Relaxed crystal structures

Y6Ti17O43 (F-43m), relaxed in r2SCAN:
{"group": "F-43m", "cell": {"a": 14.907}, "sites": [["Y", "24f", 0.3317, 0, 0], ["Ti", "4a", 0, 0, 0], ["Ti", "48h", 0.1641, 0.1641, 0.0048], ["Ti", "16e", 0.3362, 0.3362, 0.3362], ["O", "16e", 0.0707, 0.0707, 0.0707], ["O", "48h", 0.1071, 0.1071, 0.2374], ["O", "48h", 0.07, 0.07, 0.7995], ["O", "24g", 0.9896, 0.25, 0.25], ["O", "16e", 0.4057, 0.4057, 0.4057], ["O", "16e", 0.5839, 0.5839, 0.5839], ["O", "4c", 0.25, 0.25, 0.25]]}

TiO2 (P-31m), relaxed in r2SCAN:
{"group": "P-31m", "cell": {"a": 9.861, "c": 4.398}, "sites": [["Ti", "1a", 0, 0, 0], ["Ti", "2c", "1/3", "2/3", 0], ["Ti", "3f", 0.5, 0, 0], ["Ti", "6j", 0.1699, 0.8301, 0.5], ["O", "6k", 0.168, 0, 0.2626], ["O", "6k", 0.336, 0, 0.7248], ["O", "12l", 0.5004, 0.1657, 0.2327]]}
